Relaxed crystal structures

GaAl3Sb4 (P-43m), relaxed in r2SCAN:
{"group": "P-43m", "cell": {"a": 6.164}, "sites": [["Ga", "1a", 0, 0, 0], ["Al", "3c", 0, 0.5, 0.5], ["Sb", "4e", 0.2497, 0.2497, 0.2497]]}

In3GaAs4 (P-43m), relaxed in r2SCAN:
{"group": "P-43m", "cell": {"a": 5.998}, "sites": [["Ga", "1a", 0, 0, 0], ["In", "3c", 0, 0.5, 0.5], ["As", "4e", 0.2396, 0.2396, 0.2396]]}
